Relaxed structures: P-4m2 InGaP2(100) [zincblende (110)] on P4/nmm BiOI(001)

2 cells of InGaP2(100) on 3 of BiOI(001), with [010] along [100]; the film is strained by +5.0% and +0.2% in the plane and −1.8% along its normal. The learned potential PET-MAD placed the film on the substrate, for up to three pairs of terminations. DFT then relaxed up to 6 Å on each side of the interface, with the rest of the substrate held and the rest of the film rigid, and the same atoms of each slab alone.

The interface (12 Bi, 12 Ga, 12 I, 12 In, 12 O and 24 P atoms), relaxed in r2SCAN+rVV10:
84
Lattice="3.9947 0 0 0 11.9842 0 0 0 53.76" pbc="T T F"
I 1.996 0.003 6.876
I 1.996 3.998 6.876
I 1.996 7.993 6.876
Bi 3.992 1.995 8.734
Bi 3.992 5.989 8.734
Bi 3.992 9.984 8.734
O 0 0 9.951
O 1.997 1.996 9.951
O 0 3.994 9.951
O 1.997 5.991 9.951
O 0 7.989 9.951
O 1.997 9.985 9.951
Bi 1.997 0 11.171
Bi 1.997 3.995 11.171
Bi 1.997 7.99 11.171
I 0 1.997 13.014
I 0 5.992 13.014
I 0 9.987 13.014
I 1.997 0 16.116
I 1.997 3.995 16.116
I 1.997 7.99 16.116
Bi 0 1.997 17.959
Bi 0 5.992 17.959
Bi 0 9.987 17.959
O 0.001 0.001 19.134
O 1.998 2.038 19.166
O 0.001 4.014 19.208
O 1.998 5.988 19.191
O 0.001 7.972 19.195
O 1.998 9.962 19.159
Bi 1.998 3.997 20.386
Bi 1.998 7.991 20.401
Bi 1.997 11.959 20.374
I 0.003 1.942 22.159
I 0.003 10.05 22.165
I 0.003 6.024 22.374
P 2.011 3.091 25.147
P 2.01 8.941 25.106
In 0.014 1.686 25.63
In 0.012 7.534 25.567
Ga 2.011 10.223 27.091
P 0.014 11.601 27.079
Ga 2.012 4.261 27.181
P 0.014 5.608 27.177
In 0.015 1.248 29.113
P 2.012 2.869 29.143
In 0.015 7.284 29.136
P 2.013 8.899 29.121
Ga 2.011 4.265 31.08
P 0.015 5.622 31.08
Ga 2.011 10.257 31.08
P 0.015 11.614 31.08
In 0.015 1.272 33.037
P 2.014 2.883 33.037
In 0.015 7.264 33.037
P 2.014 8.875 33.037
Ga 2.011 4.265 34.993
P 0.015 5.622 34.994
Ga 2.011 10.257 34.993
P 0.015 11.614 34.994
In 0.015 1.272 36.95
P 2.014 2.883 36.95
In 0.015 7.264 36.95
P 2.014 8.875 36.95
Ga 2.011 4.265 38.907
P 0.015 5.622 38.907
Ga 2.011 10.257 38.907
P 0.015 11.614 38.907
In 0.015 1.272 40.863
P 2.014 2.883 40.864
In 0.015 7.264 40.863
P 2.014 8.875 40.864
Ga 2.018 4.287 42.787
P 0.021 5.656 42.85
Ga 2.018 10.279 42.787
P 0.021 11.648 42.85
P 2.022 2.861 44.732
P 2.022 8.853 44.732
In 0.026 1.272 44.887
In 0.026 7.265 44.887
Ga 2.019 4.639 46.261
Ga 2.019 10.631 46.261
P 0.024 5.705 46.939
P 0.024 11.697 46.939

The strained slab of P-4m2 InGaP2(100) [zincblende (110)] alone (12 Ga, 12 In and 24 P atoms), relaxed in r2SCAN+rVV10:
48
Lattice="3.9947 0 0 0 11.9842 0 0 0 35.84" pbc="T T F"
P 2.017 3.038 6.997
P 2.016 9.03 6.996
In 0.019 1.67 7.562
In 0.019 7.662 7.561
Ga 2.015 4.262 9.026
P 0.018 5.627 9.04
Ga 2.016 10.254 9.026
P 0.019 11.618 9.041
In 0.017 1.279 11.048
P 2.014 2.899 11.033
In 0.017 7.271 11.048
P 2.014 8.891 11.033
Ga 2.011 4.265 12.991
P 0.016 5.622 12.992
Ga 2.011 10.257 12.991
P 0.016 11.614 12.992
In 0.015 1.272 14.948
P 2.014 2.883 14.948
In 0.015 7.264 14.948
P 2.014 8.875 14.948
Ga 2.011 4.265 16.904
P 0.016 5.622 16.905
Ga 2.011 10.257 16.904
P 0.016 11.614 16.905
In 0.015 1.272 18.861
P 2.014 2.883 18.861
In 0.015 7.264 18.861
P 2.014 8.875 18.861
Ga 2.011 4.265 20.818
P 0.016 5.622 20.818
Ga 2.011 10.257 20.818
P 0.016 11.614 20.818
In 0.015 1.272 22.774
P 2.014 2.883 22.775
In 0.015 7.264 22.774
P 2.014 8.875 22.775
Ga 2.018 4.287 24.698
Ga 2.018 10.279 24.698
P 0.021 5.656 24.761
P 0.021 11.648 24.761
P 2.022 2.861 26.643
P 2.022 8.853 26.643
In 0.026 1.272 26.798
In 0.026 7.265 26.798
Ga 2.019 4.639 28.172
Ga 2.019 10.631 28.172
P 0.024 5.705 28.85
P 0.024 11.697 28.85

The interface (12 Bi, 12 Ga, 12 I, 12 In, 12 O and 24 P atoms), relaxed in r2SCAN+rVV10:
84
Lattice="3.9947 0 0 0 11.9842 0 0 0 53.76" pbc="T T F"
I 1.996 0.003 6.863
I 1.996 3.998 6.863
I 1.996 7.993 6.863
Bi 3.992 1.995 8.721
Bi 3.992 5.989 8.721
Bi 3.992 9.984 8.721
O 0 0 9.938
O 1.997 1.996 9.938
O 0 3.994 9.938
O 1.997 5.991 9.938
O 0 7.989 9.938
O 1.997 9.985 9.938
Bi 1.997 0 11.158
Bi 1.997 3.995 11.158
Bi 1.997 7.99 11.158
I 0 1.997 13.001
I 0 5.992 13.001
I 0 9.987 13.001
I 1.997 0 16.103
I 1.997 3.995 16.103
I 1.997 7.99 16.103
Bi 0 1.997 17.945
Bi 0 5.992 17.945
Bi 0 9.987 17.945
O 1.997 2.006 19.14
O 0.001 11.971 19.141
O 0.001 4.012 19.154
O 1.997 6.011 19.17
O 0.001 7.987 19.198
O 1.997 9.962 19.163
Bi 1.998 3.99 20.363
Bi 1.998 7.996 20.388
Bi 1.998 11.973 20.37
I 0 1.995 22.098
I 0.001 5.947 22.294
I 0.001 10.04 22.252
P 1.995 8.036 25.069
P 1.996 2.006 25.164
Ga 3.993 6.947 25.706
Ga 3.993 0.953 25.839
In 1.995 9.554 27.138
In 1.995 3.599 27.17
P 3.993 5.187 27.279
P 3.993 11.137 27.324
P 1.995 1.977 29.196
Ga 3.992 6.597 29.24
P 1.995 7.963 29.187
Ga 3.992 0.606 29.254
In 1.993 3.588 31.178
P 3.992 5.199 31.178
In 1.993 9.58 31.178
P 3.992 11.191 31.178
Ga 3.99 0.589 33.134
P 1.994 1.946 33.134
Ga 3.99 6.581 33.134
P 1.994 7.938 33.134
In 1.993 3.588 35.091
P 3.992 5.199 35.091
In 1.993 9.58 35.091
P 3.992 11.191 35.091
Ga 3.99 0.589 37.047
P 1.994 1.946 37.048
Ga 3.99 6.581 37.047
P 1.994 7.938 37.048
In 1.993 3.588 39.004
P 3.992 5.199 39.004
In 1.993 9.58 39.004
P 3.992 11.191 39.004
Ga 3.99 0.589 40.961
P 1.994 1.946 40.961
Ga 3.99 6.581 40.961
P 1.994 7.938 40.961
In 1.998 3.6 42.89
P 0.001 5.219 42.921
In 1.998 9.592 42.89
P 0.001 11.212 42.921
Ga 0.007 0.603 44.915
P 2.004 1.96 44.899
Ga 0.007 6.595 44.915
P 2.004 7.952 44.899
In 2.001 3.995 46.379
In 2.001 9.987 46.379
P 0.005 5.356 46.954
P 0.005 11.348 46.954

The strained slab of P-4m2 InGaP2(100) [zincblende (110)] alone (12 Ga, 12 In and 24 P atoms), relaxed in r2SCAN+rVV10:
48
Lattice="3.9947 0 0 0 11.9842 0 0 0 35.84" pbc="T T F"
P 1.989 2.018 6.984
P 1.989 8.01 6.984
Ga 3.986 0.966 7.68
Ga 3.986 6.958 7.68
In 1.99 3.574 9.035
In 1.99 9.566 9.035
P 3.987 5.163 9.196
P 3.987 11.156 9.195
Ga 3.986 0.601 11.142
P 1.988 1.97 11.079
Ga 3.986 6.593 11.142
P 1.988 7.962 11.079
In 1.985 3.582 13.069
P 3.984 5.192 13.069
In 1.985 9.574 13.069
P 3.984 11.185 13.069
Ga 3.982 0.583 15.025
P 1.986 1.94 15.025
Ga 3.982 6.575 15.025
P 1.986 7.932 15.025
In 1.985 3.582 16.982
P 3.984 5.192 16.982
In 1.985 9.574 16.982
P 3.984 11.185 16.982
Ga 3.982 0.583 18.938
P 1.986 1.94 18.939
Ga 3.982 6.575 18.938
P 1.986 7.932 18.939
In 1.985 3.582 20.895
P 3.984 5.192 20.895
In 1.985 9.574 20.895
P 3.984 11.185 20.895
Ga 3.982 0.583 22.852
P 1.986 1.94 22.852
Ga 3.982 6.575 22.852
P 1.986 7.932 22.852
In 1.99 3.594 24.781
P 3.988 5.213 24.812
In 1.99 9.586 24.781
P 3.988 11.206 24.812
Ga 3.993 0.597 26.806
P 1.996 1.954 26.79
Ga 3.993 6.589 26.806
P 1.996 7.946 26.79
In 1.993 3.989 28.27
In 1.993 9.981 28.27
P 3.992 5.35 28.845
P 3.992 11.343 28.845
